Relaxed surfaces of NaMoO3 (Cmcm)

Miller indices refer to the conventional cell with roughly a = 3.8 Å, b = 16.1 Å, c = 3.9 Å. A slab's termination, or an adsorbate's site, needn't be the most stable one. Unless it was free, the lattice is the bulk crystal's, which may come from another functional.

A (010) slab (4 Mo, 4 Na and 12 O atoms), relaxed in r2SCAN:
20
Lattice="3.7974 0 0 0 3.9751 0 0 0 28.7741" pbc="T T F"
O 0 0.994 7.403
Na 1.899 2.981 7.621
Mo 0 0.994 9.191
O 1.899 0.994 9.341
O 0 2.981 9.266
O 1.899 2.981 11.374
O 0 0.994 11.455
Mo 0 2.981 11.526
Na 1.899 0.994 13.178
O 0 2.981 13.322
O 1.899 0.994 15.452
Na 0 2.981 15.596
Mo 1.899 0.994 17.248
O 1.899 2.981 17.319
O 0 0.994 17.4
O 0 2.981 19.433
O 1.899 0.994 19.508
Mo 1.899 2.981 19.583
Na 0 0.994 21.153
O 1.899 2.981 21.371

A (131) slab (10 Mo, 10 Na and 30 O atoms), relaxed in r2SCAN with the first 20 atoms held:
50
Lattice="5.4974 0 0 -1.5628 9.0388 0 0 0 28.1385" pbc="T T F"
Mo 0.593 7.071 11.709
Na 3.467 2.196 12.298
O 0.719 2.317 12.36
O 2.156 0.034 12.734
O 3.342 8.999 12.696
O 2.03 6.502 12.96
O -0.719 6.576 12.998
O 3.467 4.22 13.334
Na 0.719 4.34 13.396
Mo 2.03 8.504 13.985
Mo 3.467 5.82 14.153
Na 0.844 0.945 14.743
O 3.593 1.066 14.804
O 0.719 7.748 15.14
O 3.467 7.822 15.178
O -0.593 5.251 15.404
O 2.156 5.325 15.442
O 0.844 2.969 15.778
Na 3.593 3.089 15.84
Mo -0.593 7.253 16.429
Na 2.86 5.06 7.773
O 1.838 2.86 7.934
O 3.693 0.668 8.004
O 3.395 7.255 8.002
Mo 3.08 2.111 8.916
O 3.935 3.66 9.311
Mo 3.156 8.4 9.291
O 5.039 1.175 10.022
Na 0.497 3.351 10.085
O 2.226 1.524 10.372
O 1.877 7.736 10.387
O -0.899 7.867 10.446
O 0.566 5.426 10.943
Na 3.514 5.509 11.091
Mo 0.74 0.643 11.61
Mo 0.823 4.642 16.529
Na 1.984 8.815 17.048
O -0.566 8.898 17.196
O 0.899 6.458 17.692
O 4.834 3.761 17.766
O 3.621 6.588 17.751
Na 1.066 1.934 18.054
O 2.021 4.111 18.116
O 3.125 1.626 18.827
Mo 2.342 5.925 18.847
Mo 3.98 3.174 19.222
O 3.367 4.617 20.135
O 2.102 7.069 20.137
O -0.276 2.425 20.205
Na 4.2 0.226 20.366

A (151) slab (10 Mo, 10 Na and 30 O atoms), relaxed in r2SCAN with the first 20 atoms held:
50
Lattice="5.4974 0 0 1.0603 10.5763 0 0 0 25.9657" pbc="T T F"
Mo 0.719 0.434 11.122
O 0.593 5.21 11.588
Na 3.342 5.313 11.676
O 4.653 7.517 11.751
O 1.905 7.581 11.806
O 5.965 10.008 12.071
O 3.216 10.071 12.126
Na 3.467 1.699 12.201
O 0.719 1.802 12.289
Mo 6.09 6.578 12.754
Mo 4.653 9.229 13.211
O 3.467 3.428 13.677
Na 0.719 3.531 13.765
O 2.03 5.735 13.84
O 4.779 5.799 13.894
O 3.342 8.225 14.16
O 6.09 8.289 14.214
Na 1.905 10.493 14.29
O 3.593 0.02 14.378
Mo 3.467 4.795 14.843
O 1.414 10.487 7.498
O 3.605 1.191 7.777
O 1.775 3.394 7.943
Na 2.985 5.383 7.998
Mo 2.968 2.468 8.83
Mo 5.945 10.457 8.888
O 3.914 3.887 9.421
O 4.62 9.205 9.475
O 3.079 6.904 9.562
Na 6.036 7.3 9.835
O 1.835 9.334 9.798
O 4.774 1.441 10.04
O 2.043 1.64 10.128
Na 0.392 3.403 10.308
Mo 3.245 8.323 10.659
Mo 2.001 7.483 15.307
Na 3.794 1.827 15.658
O 2.143 3.59 15.837
O 4.91 3.789 15.926
Na 4.707 8.506 16.13
O 3.411 6.472 16.168
O 2.168 8.902 16.404
O 0.272 1.343 16.544
O 6.123 6.601 16.49
Mo 1.218 2.762 17.136
Mo 4.798 5.349 17.078
O 2.411 1.836 18.023
Na 2.261 10.423 17.968
O 0.581 4.039 18.188
O 3.832 5.319 18.468

A (130) slab (8 Mo, 8 Na and 24 O atoms), relaxed in r2SCAN:
40
Lattice="3.9751 0 0 0 9.8581 0 0 0 27.5317" pbc="T T F"
O 2.981 9.034 7.022
O 0.994 2.492 8.45
O 0.994 9.313 8.717
Mo 2.981 9.289 8.689
Na 2.981 3.521 8.94
Na 0.994 6.752 9.24
O 2.981 1.223 9.717
Mo 0.994 1.298 9.773
O 2.981 7.781 9.762
O 2.981 5.264 10.373
O 0.994 9.592 11.194
O 0.994 2.286 11.257
Mo 2.981 6.627 11.577
O 0.994 6.704 11.579
Na 0.994 4.24 12.34
Na 2.981 1.279 12.381
O 2.981 8.531 12.681
Mo 0.994 8.621 12.708
O 2.981 5.724 13.152
O 2.981 3.144 13.656
O 0.994 0.132 13.875
O 0.994 7.41 14.38
Mo 2.981 4.513 14.824
O 0.994 4.602 14.851
Na 0.994 1.997 15.15
Na 2.981 8.893 15.192
O 2.981 6.43 15.952
Mo 0.994 6.507 15.954
O 2.981 0.99 16.275
O 2.981 3.542 16.338
O 0.994 7.87 17.159
Mo 2.981 1.978 17.759
O 0.994 2.053 17.814
O 0.994 5.353 17.769
Na 2.981 6.381 18.291
Na 0.994 9.613 18.591
Mo 0.994 3.845 18.843
O 2.981 3.821 18.815
O 2.981 0.784 19.082
O 0.994 4.099 20.51
